Relaxed surfaces of CuK15Si16N16O16 (P1)

Miller indices refer to the conventional cell with roughly a = 11.0 Å, b = 10.8 Å, c = 10.0 Å, alpha = 62.4°, beta = 90.0°, gamma = 59.2°. A slab's termination, or an adsorbate's site, needn't be the most stable one. Unless it was free, the lattice is the bulk crystal's, which may come from another functional.

A (010) slab (2 Cu, 30 K, 32 N, 32 O and 32 Si atoms), relaxed in r2SCAN with the first 40 atoms held:
128
Lattice="9.9975 0 0 0.002 11.0545 0 0 0 29.7706" pbc="T T F"
O 5.018 2.649 12.931
O 0.01 2.769 12.931
O 2.504 5.931 12.943
O 7.47 5.949 12.928
O 5.006 8.09 12.918
O 2.52 0.442 12.982
O 7.458 0.422 12.961
O 9.993 8.377 12.988
K 4.991 5.312 13.395
K 9.976 5.317 13.43
K 4.988 10.85 13.403
K 2.498 3.134 13.511
K 7.51 3.135 13.502
K 2.566 8.723 13.476
K 7.416 8.729 13.477
Cu 9.986 9.812 14.267
K 0.012 2.28 15.503
K 2.507 0.208 15.615
K 7.489 0.23 15.586
K 5.002 2.379 15.583
K 2.516 5.673 15.648
K 7.457 5.677 15.65
K 5.002 7.875 15.598
K 9.995 7.555 15.803
O 9.996 10.552 16.019
O 7.513 2.884 16.138
O 9.986 5.009 16.123
O 4.994 5.109 16.146
O 2.5 8.38 16.132
O 7.525 8.373 16.125
O 5.027 10.683 16.15
O 2.509 2.854 16.155
Si 9.875 10.308 17.648
Si 2.384 3.139 17.727
Si 7.382 3.14 17.715
Si 4.881 4.835 17.733
Si 9.873 4.785 17.712
Si 2.396 8.654 17.711
Si 7.376 8.655 17.699
Si 4.89 10.368 17.721
K 4.998 2.722 7.83
K 2.496 5.885 7.811
K 7.5 5.891 7.841
K 4.997 8.267 7.835
K 9.996 8.3 7.83
K 2.483 0.384 7.862
K 7.488 0.373 7.86
K 9.994 2.741 7.855
O 2.5 3.156 8.397
O 7.504 3.162 8.401
O 4.987 5.442 8.359
O 0.02 5.533 8.432
O 2.502 8.701 8.396
O 7.498 8.669 8.416
O 4.984 10.98 8.395
O 9.99 11.009 8.416
Si 4.86 5.156 9.937
Si 2.359 3.457 9.973
Si 7.368 3.456 9.978
Si 9.867 5.192 9.997
Si 2.367 8.995 9.972
Si 7.365 8.996 9.985
Si 4.858 10.695 9.974
Si 9.863 10.716 9.997
N 5.651 3.644 10.408
N 0.654 3.663 10.413
N 3.15 4.989 10.403
N 8.159 4.986 10.417
N 0.66 9.184 10.415
N 5.653 9.175 10.43
N 3.154 10.508 10.443
N 8.153 10.512 10.421
N 0.663 0.899 10.932
N 5.666 0.881 10.905
N 3.153 2.216 10.929
N 8.16 2.218 10.932
N 5.673 6.404 10.859
N 3.156 7.738 10.91
N 0.637 6.442 10.998
N 8.162 7.765 10.96
Si 4.866 7.892 11.332
Si 2.345 0.702 11.406
Si 7.372 0.701 11.383
Si 4.863 2.383 11.353
Si 9.867 2.398 11.383
Si 2.363 6.232 11.368
Si 7.362 6.234 11.35
Si 9.858 7.984 11.384
N 0.676 8.826 18.148
N 5.679 8.846 18.143
N 3.186 10.165 18.141
N 8.178 10.186 18.118
N 0.682 3.304 18.188
N 5.67 3.31 18.156
N 3.181 4.644 18.152
N 8.175 4.643 18.18
N 0.671 0.53 18.556
N 0.695 6.064 18.643
N 5.651 0.566 18.718
N 3.15 1.868 18.671
N 8.165 1.88 18.659
N 5.678 6.079 18.687
N 3.183 7.413 18.673
N 8.178 7.413 18.666
Si 2.364 0.331 19.07
Si 7.382 0.361 19.109
Si 9.878 2.038 19.089
Si 4.843 2.088 19.08
Si 2.404 5.899 19.064
Si 7.382 5.883 19.147
Si 4.904 7.608 19.137
Si 9.881 7.581 19.116
O 2.639 5.539 20.649
O 2.47 11.025 20.641
O 7.498 0.044 20.677
O 0.02 2.271 20.676
O 4.884 2.541 20.666
Cu 4.012 4.241 20.681
O 7.606 5.594 20.701
O 0.065 7.842 20.69
O 5.028 8.022 20.674
K 9.945 10.533 21.13
K 7.417 2.965 21.199
K 0.084 5.048 21.194
K 5.03 10.605 21.22
K 2.576 8.198 21.343
K 7.494 8.109 21.389
K 2.334 2.236 21.693
